Relaxed surfaces of BaPdSi (P213)

Miller indices refer to the conventional cell with roughly a = 6.7 Å. A slab's termination, or an adsorbate's site, needn't be the most stable one. Unless it was free, the lattice is the bulk crystal's, which may come from another functional.

A (110) slab with Ba4 beyond the crystal's formula (Ba12Pd8Si8), relaxed in r2SCAN:
28
Lattice="6.7029 0 0 0 9.4793 0 0 0 27.6491" pbc="T T F"
Ba 5.589 1.571 8.11
Ba 4.301 7.089 9.112
Ba 1.067 4.843 9.349
Si 4.468 3.918 10.192
Ba 2.415 1.076 10.404
Pd 0.579 7.994 10.374
Si 5.587 0.022 11.085
Pd 6.092 2.391 11.147
Pd 2.749 4.721 11.726
Si 2.336 7.1 11.706
Pd 3.98 8.582 12.626
Si 1.065 3.252 12.664
Ba 5.817 5.985 12.668
Ba 4.249 2.369 13.728
Ba 0.897 0.001 13.921
Pd 0.629 3.267 15.023
Ba 2.465 5.864 14.981
Si 4.416 8.597 14.985
Si 5.688 4.75 15.943
Pd 6.101 7.128 15.923
Pd 2.741 9.458 16.502
Si 2.236 2.348 16.564
Ba 5.767 1.294 17.245
Pd 3.93 3.855 17.275
Si 1.116 7.931 17.457
Ba 4.418 7.006 18.3
Ba 0.949 4.76 18.537
Ba 2.238 0.799 19.539

A (110) slab with Ba2 beyond the crystal's formula (Ba10Pd8Si8), relaxed in r2SCAN:
26
Lattice="6.7029 0 0 0 9.4793 0 0 0 25.5032" pbc="T T F"
Ba 4.316 7.148 8.062
Ba 0.935 4.722 8.3
Ba 2.43 1.082 9.208
Si 4.438 3.937 9.211
Pd 0.593 7.966 9.317
Si 5.634 0.031 10.032
Pd 6.061 2.378 10.054
Si 2.339 7.109 10.642
Pd 2.701 4.739 10.668
Si 1.016 3.229 11.568
Ba 5.803 6.022 11.626
Pd 3.978 8.616 11.551
Ba 4.256 2.376 12.642
Ba 0.905 9.473 12.861
Ba 2.452 5.828 13.877
Si 4.367 8.62 13.935
Pd 0.626 3.233 13.952
Pd 6.052 7.111 14.835
Si 5.69 4.74 14.861
Pd 2.709 9.471 15.449
Si 2.283 2.339 15.471
Pd 3.944 3.883 16.186
Ba 5.781 1.287 16.295
Si 1.087 7.912 16.292
Ba 4.286 7.127 17.203
Ba 0.964 4.701 17.442

A (110) slab with Ba8Pd2 beyond the crystal's formula (Ba24Pd18Si16), relaxed in r2SCAN:
58
Lattice="9.4793 0 0 0 13.4057 0 0 0 27.6491" pbc="T T F"
Ba 1.463 1.006 8.043
Ba 1.593 7.521 8.135
Pd 3.296 3.378 8.285
Ba 7.001 2.458 9.073
Ba 7.112 9.104 9.111
Ba 4.848 12.341 9.331
Ba 4.923 5.732 9.387
Si 3.886 2.196 10.24
Si 3.92 8.937 10.196
Pd 7.987 12.806 10.317
Ba 1.067 4.259 10.416
Pd 8.015 6.108 10.39
Ba 1.091 10.945 10.375
Pd 2.355 0.574 11.132
Si 9.462 1.093 11.07
Si 0.027 7.808 11.101
Pd 2.397 7.315 11.169
Si 7.093 4.35 11.715
Pd 4.734 10.654 11.717
Si 7.112 11.072 11.691
Pd 4.713 3.924 11.75
Pd 8.57 2.693 12.627
Pd 8.587 9.427 12.624
Ba 5.989 0.871 12.666
Si 3.257 5.628 12.671
Ba 5.994 7.589 12.69
Si 3.253 12.328 12.655
Ba 2.366 2.43 13.738
Ba 2.374 9.151 13.731
Ba 0.003 5.785 13.924
Ba 0.002 12.498 13.909
Si 8.599 2.268 14.992
Ba 5.859 4.219 14.984
Pd 3.281 6.055 15.03
Si 8.595 8.984 14.984
Ba 5.862 10.944 14.962
Pd 3.266 12.768 15.021
Pd 7.117 0.598 15.929
Pd 7.139 7.278 15.907
Si 4.76 7.709 15.946
Si 4.738 1.011 15.951
Pd 0.021 3.92 16.513
Pd 9.451 10.67 16.488
Si 2.394 4.444 16.577
Si 2.342 11.161 16.553
Ba 1.302 7.612 17.243
Ba 1.284 0.891 17.269
Pd 3.87 2.75 17.323
Pd 3.832 9.463 17.273
Si 7.969 5.541 17.407
Si 7.927 12.292 17.456
Ba 7.003 2.285 18.317
Ba 6.929 9.087 18.271
Ba 4.736 12.458 18.54
Ba 4.856 5.808 18.58
Pd 8.544 6.716 19.367
Ba 0.778 10.885 19.52
Ba 0.912 4.353 19.604

A (110) slab with Ba10Pd4 beyond the crystal's formula (Ba24Pd18Si14), relaxed in r2SCAN:
56
Lattice="9.4793 0 0 0 13.4057 0 0 0 27.6491" pbc="T T F"
Ba 1.943 1.508 8.066
Ba 1.524 7.652 8.12
Ba 7.194 2.439 8.997
Ba 7.056 9.071 9.104
Ba 4.822 5.545 9.39
Ba 4.831 12.363 9.359
Pd 4.145 2.184 9.975
Si 3.875 8.937 10.156
Ba 1.065 11.042 10.32
Pd 8.012 6.129 10.358
Pd 7.953 12.828 10.378
Ba 1.056 4.338 10.514
Si 0.019 1.147 10.981
Si 0.011 7.839 11.096
Pd 2.328 0.538 11.167
Pd 2.37 7.331 11.168
Si 7.152 4.351 11.694
Pd 4.709 10.629 11.701
Si 7.077 11.06 11.685
Pd 4.778 4.087 11.891
Ba 5.989 0.939 12.608
Pd 8.61 2.702 12.618
Pd 8.586 9.457 12.598
Si 3.281 12.322 12.648
Si 3.201 5.677 12.734
Ba 5.968 7.61 12.67
Ba 2.383 2.459 13.741
Ba 2.363 9.177 13.718
Ba 0.02 12.535 13.875
Ba 9.447 5.804 13.979
Si 8.591 2.262 14.976
Ba 5.867 4.278 15.04
Si 8.623 9.028 14.952
Ba 5.877 10.969 14.978
Pd 3.275 12.776 15.007
Pd 3.228 6.086 15.086
Pd 7.061 7.432 15.81
Pd 7.147 0.575 15.913
Si 4.778 0.984 15.913
Si 4.694 7.726 16.001
Pd 0.048 3.86 16.499
Pd 9.47 10.698 16.481
Si 2.35 11.197 16.55
Si 2.353 4.493 16.677
Pd 3.903 2.752 17.228
Ba 1.312 7.698 17.183
Ba 1.308 0.982 17.3
Pd 3.827 9.504 17.328
Si 7.973 12.309 17.479
Pd 7.706 5.511 17.687
Ba 7.013 2.283 18.279
Ba 7.027 8.929 18.284
Ba 4.781 12.446 18.528
Ba 4.669 5.768 18.665
Ba 0.854 11.04 19.529
Ba 0.416 4.836 19.6

A (110) slab with Ba8Pd4 beyond the crystal's formula (Ba22Pd18Si14), relaxed in r2SCAN:
54
Lattice="9.4793 0 0 0 13.4057 0 0 0 27.6491" pbc="T T F"
Ba 1.428 7.495 8.108
Pd 3.562 9.817 8.273
Ba 7.61 2.359 8.85
Ba 6.92 9.378 9.053
Ba 5.121 5.734 9.326
Ba 4.451 12.661 9.378
Pd 8.182 6.068 10.224
Ba 1.019 11.058 10.246
Si 3.839 8.863 10.342
Ba 1.434 3.958 10.369
Pd 7.774 12.81 10.401
Si 9.425 1 11.035
Si 9.418 7.906 11.033
Pd 2.275 7.261 11.153
Pd 2.22 0.449 11.278
Si 7.246 4.28 11.493
Pd 4.866 4.141 11.808
Pd 4.658 10.633 11.763
Si 6.985 11.075 11.778
Ba 6.002 0.981 12.612
Pd 8.65 2.669 12.553
Pd 8.531 9.456 12.611
Si 3.193 5.618 12.67
Ba 5.977 7.588 12.699
Si 3.299 12.341 12.74
Ba 2.427 2.4 13.771
Ba 9.44 5.741 13.76
Ba 2.338 9.134 13.781
Ba 0.005 12.488 13.961
Si 8.592 2.309 14.927
Ba 5.875 4.319 14.986
Pd 3.195 6.054 15.044
Si 8.591 8.943 14.965
Ba 5.827 10.942 15.014
Pd 3.311 12.809 15.092
Pd 7.216 0.594 15.905
Si 4.886 1.013 15.885
Pd 6.968 7.428 15.858
Si 4.593 7.638 16.135
Pd 0.186 3.834 16.375
Pd 0.047 10.574 16.5
Si 2.465 4.376 16.572
Si 2.392 11.229 16.623
Pd 4.092 2.768 17.233
Ba 0.943 7.306 17.233
Si 8.011 12.22 17.341
Ba 1.362 1.022 17.438
Pd 3.655 9.404 17.421
Ba 7.396 2.61 18.258
Ba 6.731 9.069 18.313
Ba 4.926 12.723 18.612
Ba 4.262 5.71 18.774
Pd 8.306 13.181 19.402
Ba 0.932 10.843 19.548

A (110) slab with Ba4Pd2 beyond the crystal's formula (Ba12Pd10Si8), relaxed in r2SCAN:
30
Lattice="6.7029 0 0 0 9.4793 0 0 0 27.6491" pbc="T T F"
Ba 5.897 1.526 8.053
Pd 3.464 3.37 8.27
Ba 4.246 7.018 9.069
Ba 0.982 4.89 9.353
Si 4.507 3.893 10.294
Pd 0.615 7.999 10.328
Ba 2.474 1.079 10.368
Si 5.62 9.468 11.069
Pd 6.129 2.356 11.163
Si 2.347 7.106 11.698
Pd 2.769 4.731 11.759
Pd 4.007 8.577 12.614
Si 1.082 3.255 12.667
Ba 5.839 5.999 12.685
Ba 4.275 2.371 13.741
Ba 0.923 -0.001 13.908
Pd 0.655 3.272 15.035
Ba 2.488 5.85 14.964
Si 4.433 8.594 14.982
Pd 6.12 7.118 15.891
Si 5.699 4.744 15.952
Pd 2.778 0.014 16.486
Si 2.269 2.382 16.58
Ba 5.826 1.291 17.281
Pd 3.966 3.85 17.321
Si 1.156 7.956 17.356
Ba 4.333 6.959 18.296
Ba 0.894 4.831 18.58
Pd 0.113 8.479 19.379
Ba 2.545 0.844 19.596
